Relaxed structures from a DFT study of C on As's site at the Ga core of the Lomer edge dislocation in GaAs (F-43m)

They can include metastable forms and reference structures, such as a clean host or a free molecule. Learned potentials proposed many of the starting structures, and made any amorphous part.

The defect in the dipole's cell (As279CGa280, charge -1), relaxed in r2SCAN:
560
Lattice="19.9079 -20.1493 -2.0116 19.9108 20.1493 1.9971 0 0 16.0337" pbc="T T T"
Ga 19.948 -18.004 -0.007
As 22.04 -16.567 -0.008
As 18.072 -16.511 -0.008
Ga 20.437 -12.25 -0.008
Ga 24.431 -12.291 -0.009
Ga 16.539 -12.136 -0.007
Ga 12.628 -11.974 -0.005
As 26.511 -10.888 -0.01
As 18.53 -10.754 -0.007
As 22.453 -10.816 -0.009
As 10.615 -10.669 -0.003
As 14.633 -10.671 -0.006
Ga 8.631 -6.648 -0.008
Ga 12.567 -6.636 0.016
Ga 16.493 -6.566 -0.01
Ga 20.36 -6.473 -0.008
Ga 24.374 -6.469 -0.01
Ga 28.469 -6.38 -0.011
Ga 32.59 -6.379 -0.011
As 10.593 -5.312 0.041
As 14.503 -5.229 -0.01
As 18.347 -5.035 -0.006
As 22.313 -5.027 -0.008
As 26.355 -4.976 -0.01
As 34.703 -4.975 -0.012
As 30.528 -4.857 -0.011
Ga 11.736 -1.254 0.045
Ga 5.565 -0.814 0.01
Ga 15.636 -0.821 -0.003
Ga 1.552 -0.742 0.001
Ga 19.674 -0.741 -0.007
Ga 23.72 -0.698 -0.009
Ga 37.331 -0.698 -0.013
Ga 27.816 -0.621 -0.01
Ga 33.237 -0.621 -0.012
As 7.789 0.44 0.043
As 6.779 -5.139 0.069
Ga 9.299 -1.482 0.352
As 19.559 -19.408 1.995
Ga 18.288 -15.094 1.997
Ga 22.256 -15.145 1.997
As 20.327 -13.674 1.997
As 24.347 -13.743 1.997
As 16.474 -13.515 1.998
Ga 18.525 -9.359 1.998
Ga 22.451 -9.369 1.996
Ga 26.499 -9.398 1.994
Ga 10.608 -9.32 2
Ga 14.618 -9.324 1.998
As 8.61 -7.998 2.001
As 12.617 -8.008 1.999
As 16.575 -7.932 1.998
As 20.468 -7.9 1.996
As 24.462 -7.931 1.995
As 28.512 -7.878 1.994
Ga 10.418 -3.857 1.999
Ga 14.364 -3.886 1.999
Ga 7.223 -3.612 2.001
Ga 18.136 -3.618 1.997
Ga 22.119 -3.594 1.996
Ga 26.218 -3.52 1.994
Ga 34.849 -3.519 1.992
Ga 30.531 -3.363 1.993
C 8.888 -2.593 2
As 12.427 -2.55 2.001
As 5.244 -2.224 2.003
As 16.078 -2.218 1.997
As 20.034 -2.148 1.997
As 24.052 -2.118 1.995
As 37.019 -2.12 1.991
As 28.223 -2.025 1.994
As 32.839 -2.026 1.992
Ga 8.141 1.884 2.002
Ga 13.032 1.902 1.998
Ga 4.048 2.092 2.004
Ga 17.171 2.097 1.997
Ga 21.187 2.146 1.996
Ga 25.127 2.206 1.996
Ga 35.923 2.207 1.99
Ga 28.792 2.681 1.993
Ga 32.259 2.681 1.992
As 10.603 3.096 2
As 6.228 3.466 2.002
As 14.984 3.458 1.999
As 19.093 3.582 1.997
As 23.066 3.636 1.997
As 26.769 3.932 1.994
As 34.281 3.933 1.992
As 30.525 4.278 1.993
Ga 8.601 7.711 2.001
Ga 12.637 7.713 2
Ga 16.717 7.865 1.999
Ga 20.712 7.906 1.997
Ga 24.603 8.012 1.996
Ga 28.512 8.175 1.994
As 10.618 9.239 2
As 14.635 9.264 2
As 18.695 9.339 1.999
As 22.619 9.404 1.998
As 26.507 9.476 1.996
Ga 24.71 13.642 2.024
Ga 16.781 13.684 2
Ga 20.801 13.685 2.001
As 18.842 15.126 2
As 22.814 15.123 2
Ga 9.299 -1.482 3.648
As 6.779 -5.139 3.933
Ga 19.953 -18.006 4
As 22.048 -16.57 4
As 18.075 -16.513 4
Ga 20.437 -12.251 4.001
Ga 24.431 -12.29 4
Ga 16.539 -12.136 4.003
Ga 12.628 -11.974 4.003
As 26.511 -10.889 3.999
As 18.53 -10.754 4.003
As 22.453 -10.816 4
As 10.615 -10.669 4.003
As 14.633 -10.671 4.003
Ga 8.631 -6.648 4.01
Ga 12.567 -6.636 3.982
Ga 16.493 -6.566 4.007
Ga 20.361 -6.474 4
Ga 24.374 -6.47 3.999
Ga 28.469 -6.38 3.998
Ga 32.589 -6.379 3.996
As 10.593 -5.312 3.958
As 14.503 -5.229 4.008
As 18.348 -5.035 4
As 22.314 -5.027 4
As 26.355 -4.977 3.998
As 34.703 -4.975 3.996
As 30.528 -4.857 3.998
Ga 11.735 -1.254 3.956
Ga 5.566 -0.814 3.996
Ga 15.636 -0.821 3.997
Ga 1.552 -0.742 4.007
Ga 19.674 -0.741 4
Ga 23.72 -0.698 3.999
Ga 37.331 -0.698 3.994
Ga 27.816 -0.621 3.998
Ga 33.237 -0.621 3.996
As 7.789 0.44 3.961
As 13.425 0.504 3.996
As 3.678 0.69 4.008
As 17.531 0.688 3.999
As 21.576 0.743 4
As 25.618 0.816 4
As 35.433 0.816 3.994
As 29.282 1.342 3.998
As 31.77 1.342 3.996
Ga 10.617 4.619 3.999
Ga 6.402 4.898 4.008
Ga 14.832 4.903 4.001
Ga 18.887 5.009 4.001
Ga 22.853 5.055 4
Ga 26.681 5.307 3.998
Ga 34.371 5.308 3.996
Ga 30.526 5.579 3.997
As 8.582 6.206 4.005
As 12.652 6.208 4.003
As 16.796 6.41 4.002
As 20.817 6.479 4.001
As 24.667 6.631 3.999
As 28.517 6.838 3.998
As 32.535 6.839 3.996
Ga 10.62 10.743 4.005
Ga 14.65 10.755 4.004
Ga 18.701 10.787 4.002
Ga 22.631 10.804 4
Ga 26.529 10.828 3.999
As 16.687 12.222 4.003
As 24.582 12.233 3.999
As 12.635 12.272 4.004
As 20.684 12.256 4.001
Ga 23.081 16.533 4.001
Ga 19.057 16.56 4.002
As 21.159 17.994 4.001
As 8.783 -2.487 5.906
As 19.556 -19.405 6.006
Ga 18.29 -15.095 6.005
Ga 22.258 -15.148 6.004
As 24.356 -13.756 5.998
As 20.33 -13.675 6.005
As 16.475 -13.516 6.007
Ga 18.525 -9.36 6.008
Ga 22.452 -9.371 6.006
Ga 26.499 -9.399 6.003
Ga 10.613 -9.322 6.005
Ga 14.608 -9.314 6.001
As 8.608 -8.008 6.005
As 12.608 -7.989 5.992
As 16.575 -7.933 6.01
As 20.468 -7.901 6.005
As 24.462 -7.932 6.003
As 28.512 -7.879 6.002
Ga 10.589 -4.027 5.989
Ga 6.873 -3.878 5.996
Ga 14.357 -3.849 5.998
Ga 18.144 -3.62 6.003
Ga 22.121 -3.594 6.003
Ga 26.217 -3.52 6.002
Ga 34.837 -3.519 6.001
Ga 30.527 -3.361 6.001
As 12.41 -2.499 5.98
As 5.139 -2.223 6.002
As 16.093 -2.21 6.002
As 20.038 -2.147 6.004
As 24.053 -2.118 6.004
As 36.997 -2.118 5.998
As 28.221 -2.024 6.002
As 32.83 -2.024 6
Ga 8.204 1.835 5.972
Ga 13.041 1.898 5.995
Ga 4.059 2.09 6.009
Ga 17.175 2.095 6.002
Ga 21.189 2.146 6.004
Ga 25.128 2.206 6.004
Ga 35.925 2.206 5.998
Ga 28.793 2.681 6.002
Ga 32.26 2.681 6
As 10.618 3.092 6.003
As 6.264 3.427 5.991
As 14.988 3.458 6.003
As 19.095 3.582 6.004
As 23.067 3.636 6.004
As 26.77 3.932 6.003
As 34.283 3.932 6
As 30.526 4.278 6.001
Ga 8.601 7.71 6.008
Ga 12.637 7.712 6.007
Ga 16.716 7.865 6.006
Ga 20.712 7.906 6.004
Ga 24.603 8.012 6.003
Ga 28.512 8.175 6.003
As 10.618 9.238 6.008
As 14.635 9.263 6.007
As 18.695 9.339 6.006
As 22.619 9.404 6.002
As 26.507 9.476 6.002
Ga 24.71 13.642 5.975
Ga 16.781 13.684 6.006
Ga 20.801 13.685 6.003
As 18.842 15.126 6.004
As 22.814 15.123 6.001
Ga 19.95 -18.004 8.01
As 22.047 -16.571 8.009
As 18.073 -16.511 8.01
Ga 20.438 -12.251 8.01
Ga 24.438 -12.304 8.007
Ga 16.537 -12.133 8.009
Ga 12.629 -11.974 8.011
As 26.512 -10.892 8.007
As 18.53 -10.754 8.012
As 22.458 -10.823 8.008
As 10.616 -10.667 8.01
As 14.63 -10.666 8.006
Ga 8.631 -6.673 8.014
Ga 12.583 -6.661 8.007
Ga 16.484 -6.555 8.009
Ga 20.359 -6.474 8.008
Ga 24.373 -6.47 8.007
Ga 28.468 -6.381 8.006
Ga 32.585 -6.38 8.005
As 10.603 -5.346 8.007
As 6.729 -5.22 8.013
As 14.491 -5.212 8.006
As 18.347 -5.034 8.008
As 22.313 -5.027 8.008
As 26.354 -4.977 8.006
As 34.697 -4.976 8.004
As 30.526 -4.857 8.005
Ga 9.388 -1.256 7.961
Ga 11.823 -1.249 7.999
Ga 5.552 -0.839 8.007
Ga 15.666 -0.821 8.008
Ga 1.544 -0.744 8.015
Ga 19.684 -0.741 8.009
Ga 23.724 -0.698 8.008
Ga 37.327 -0.698 8.003
Ga 27.817 -0.621 8.007
Ga 33.234 -0.621 8.005
As 7.746 0.515 8.009
As 13.471 0.525 8.006
As 3.68 0.688 8.014
As 17.549 0.694 8.009
As 21.582 0.744 8.008
As 25.62 0.817 8.009
As 35.431 0.817 8.003
As 29.282 1.343 8.006
As 31.77 1.344 8.005
Ga 10.617 4.617 8.008
Ga 6.414 4.878 8.002
Ga 14.832 4.901 8.008
Ga 18.887 5.008 8.008
Ga 22.853 5.055 8.008
Ga 26.681 5.307 8.007
Ga 34.372 5.307 8.004
Ga 30.527 5.579 8.006
As 8.584 6.202 8.011
As 12.652 6.205 8.011
As 16.796 6.409 8.01
As 20.816 6.479 8.008
As 24.667 6.632 8.007
As 28.517 6.838 8.007
As 32.536 6.839 8.004
Ga 10.62 10.742 8.013
Ga 14.65 10.754 8.011
Ga 18.701 10.786 8.009
Ga 22.638 10.813 7.997
Ga 26.521 10.825 8.005
As 16.687 12.221 8.01
As 12.634 12.271 8.012
As 20.683 12.257 8.006
As 24.589 12.25 7.983
Ga 23.001 16.532 8.008
Ga 19.023 16.556 8.01
As 21.102 18.001 8.008
As 19.556 -19.406 10.014
Ga 18.288 -15.092 10.014
Ga 22.258 -15.148 10.014
As 24.356 -13.756 10.017
As 20.33 -13.676 10.013
As 16.472 -13.512 10.015
Ga 18.521 -9.355 10.014
Ga 22.451 -9.371 10.01
Ga 26.498 -9.399 10.01
Ga 10.614 -9.327 10.017
Ga 14.615 -9.322 10.015
As 8.607 -8.014 10.018
As 12.616 -8.002 10.016
As 16.57 -7.925 10.015
As 20.467 -7.9 10.012
As 24.462 -7.932 10.011
As 28.511 -7.879 10.01
Ga 10.604 -4.024 10.017
Ga 6.854 -3.864 10.018
Ga 14.373 -3.859 10.016
Ga 18.15 -3.622 10.013
Ga 22.124 -3.595 10.012
Ga 26.218 -3.52 10.011
Ga 34.834 -3.52 10.009
Ga 30.526 -3.362 10.01
As 8.788 -2.498 10.017
As 12.429 -2.506 10.017
As 5.123 -2.219 10.02
As 16.101 -2.212 10.014
As 20.042 -2.147 10.013
As 24.055 -2.118 10.012
As 36.995 -2.118 10.007
As 28.222 -2.024 10.011
As 32.829 -2.025 10.009
Ga 8.186 1.889 10.019
Ga 13.05 1.899 10.015
Ga 4.055 2.086 10.021
Ga 17.18 2.097 10.014
Ga 21.191 2.146 10.013
Ga 25.129 2.207 10.013
Ga 35.924 2.207 10.007
Ga 28.793 2.682 10.011
Ga 32.259 2.682 10.01
As 10.617 3.097 10.017
As 6.244 3.452 10.019
As 14.992 3.462 10.015
As 19.099 3.585 10.015
As 23.068 3.638 10.014
As 26.77 3.933 10.012
As 34.282 3.933 10.009
As 30.526 4.279 10.01
Ga 8.601 7.705 10.018
Ga 12.636 7.71 10.016
Ga 16.716 7.863 10.014
Ga 20.713 7.909 10.009
Ga 24.6 8.012 10.011
Ga 28.512 8.177 10.009
As 10.618 9.236 10.017
As 14.633 9.262 10.015
As 18.694 9.338 10.013
As 22.62 9.409 10.003
As 26.505 9.476 10.009
Ga 24.653 13.589 10.008
Ga 16.772 13.681 10.015
Ga 20.783 13.677 10.013
As 18.829 15.123 10.014
As 22.792 15.114 10.01
Ga 19.952 -18.006 12.019
As 22.048 -16.571 12.017
As 18.074 -16.512 12.018
Ga 20.436 -12.25 12.016
Ga 24.43 -12.29 12.015
Ga 16.535 -12.132 12.021
Ga 12.628 -11.974 12.021
As 26.511 -10.889 12.015
As 18.528 -10.753 12.016
As 22.452 -10.815 12.015
As 10.615 -10.667 12.024
As 14.629 -10.665 12.024
Ga 8.632 -6.673 12.023
Ga 12.583 -6.661 12.025
Ga 16.484 -6.555 12.021
Ga 20.36 -6.475 12.017
Ga 24.373 -6.47 12.015
Ga 28.467 -6.381 12.014
Ga 32.585 -6.38 12.013
As 10.603 -5.346 12.027
As 6.729 -5.22 12.023
As 14.491 -5.213 12.026
As 18.347 -5.035 12.018
As 22.313 -5.028 12.017
As 26.354 -4.977 12.015
As 34.697 -4.976 12.013
As 30.526 -4.857 12.014
Ga 11.823 -1.249 12.036
Ga 5.552 -0.839 12.033
Ga 15.666 -0.821 12.021
Ga 1.544 -0.744 12.026
Ga 19.684 -0.741 12.018
Ga 23.724 -0.698 12.016
Ga 37.326 -0.699 12.012
Ga 27.817 -0.621 12.015
Ga 33.234 -0.621 12.013
As 7.746 0.515 12.028
As 13.471 0.525 12.024
As 3.68 0.688 12.027
As 17.549 0.694 12.018
As 21.582 0.744 12.017
As 25.62 0.816 12.017
As 35.431 0.817 12.011
As 29.282 1.343 12.015
As 31.77 1.343 12.014
Ga 10.617 4.617 12.026
Ga 6.413 4.878 12.036
Ga 14.833 4.902 12.022
Ga 18.89 5.012 12.019
Ga 22.852 5.056 12.018
Ga 26.681 5.31 12.015
Ga 34.371 5.308 12.013
Ga 30.526 5.581 12.014
As 8.584 6.202 12.025
As 12.652 6.206 12.022
As 16.797 6.41 12.02
As 20.819 6.486 12.018
As 24.666 6.634 12.016
As 28.517 6.842 12.015
As 32.535 6.84 12.013
Ga 10.618 10.742 12.021
Ga 14.647 10.753 12.02
Ga 18.695 10.784 12.019
Ga 22.619 10.793 12.017
Ga 26.517 10.82 12.016
As 16.682 12.22 12.02
As 24.567 12.221 12.016
As 12.632 12.271 12.021
As 20.676 12.252 12.018
Ga 22.988 16.521 12.018
Ga 19.018 16.554 12.019
As 21.098 18 12.018
Ga 9.388 -1.256 12.073
As 19.559 -19.408 14.024
Ga 18.288 -15.094 14.021
Ga 22.256 -15.145 14.02
As 20.327 -13.673 14.02
As 24.347 -13.743 14.018
As 16.473 -13.516 14.023
Ga 18.525 -9.36 14.02
Ga 22.451 -9.368 14.02
Ga 26.499 -9.398 14.019
Ga 10.613 -9.322 14.028
Ga 14.608 -9.313 14.029
As 8.608 -8.008 14.031
As 12.608 -7.989 14.04
As 16.574 -7.933 14.02
As 20.466 -7.899 14.022
As 24.462 -7.931 14.02
As 28.512 -7.878 14.019
Ga 10.589 -4.027 14.045
Ga 6.873 -3.878 14.039
Ga 14.357 -3.849 14.034
Ga 18.144 -3.621 14.023
Ga 22.121 -3.595 14.021
Ga 26.217 -3.52 14.019
Ga 34.837 -3.519 14.017
Ga 30.527 -3.361 14.018
As 5.139 -2.223 14.038
As 16.094 -2.211 14.026
As 20.038 -2.148 14.023
As 24.053 -2.118 14.021
As 36.997 -2.118 14.016
As 28.221 -2.024 14.019
As 32.83 -2.025 14.018
Ga 13.041 1.898 14.036
Ga 4.059 2.089 14.033
Ga 17.176 2.097 14.024
Ga 21.189 2.146 14.022
Ga 25.128 2.207 14.021
Ga 35.925 2.206 14.016
Ga 28.792 2.682 14.019
Ga 32.259 2.681 14.018
As 10.618 3.092 14.031
As 6.264 3.427 14.046
As 14.989 3.459 14.027
As 19.096 3.584 14.023
As 23.067 3.637 14.022
As 26.77 3.933 14.019
As 34.282 3.933 14.017
As 30.526 4.278 14.018
Ga 8.601 7.71 14.027
Ga 12.637 7.712 14.026
Ga 16.716 7.865 14.025
Ga 20.713 7.909 14.027
Ga 24.6 8.012 14.022
Ga 28.512 8.177 14.021
As 10.618 9.238 14.026
As 14.634 9.264 14.025
As 18.694 9.339 14.025
As 22.62 9.41 14.03
As 26.504 9.476 14.023
Ga 24.653 13.589 14.024
Ga 16.772 13.681 14.024
Ga 20.783 13.677 14.023
As 18.829 15.123 14.023
As 22.792 15.114 14.025
As 8.783 -2.488 14.128
As 12.41 -2.499 14.055
Ga 8.203 1.836 14.065
As 13.425 0.504 16.034
As 3.678 0.69 16.033
As 17.531 0.688 16.028
As 21.576 0.743 16.026
As 25.618 0.816 16.025
As 35.433 0.816 16.02
As 29.281 1.342 16.023
As 31.77 1.342 16.022
Ga 10.617 4.619 16.035
Ga 6.402 4.899 16.03
Ga 14.832 4.903 16.03
Ga 18.887 5.009 16.028
Ga 22.852 5.055 16.026
Ga 26.681 5.307 16.024
Ga 34.371 5.308 16.021
Ga 30.526 5.579 16.022
As 8.582 6.206 16.031
As 12.652 6.208 16.03
As 16.796 6.41 16.029
As 20.816 6.479 16.028
As 24.666 6.632 16.025
As 28.517 6.838 16.023
As 32.535 6.839 16.022
Ga 10.62 10.744 16.03
Ga 14.65 10.755 16.029
Ga 18.701 10.787 16.029
Ga 22.638 10.814 16.036
Ga 26.521 10.826 16.027
As 16.687 12.222 16.03
As 12.635 12.272 16.03
As 20.684 12.257 16.03
As 24.589 12.25 16.05
Ga 23.001 16.532 16.027
Ga 19.023 16.556 16.027
As 21.102 18.001 16.027
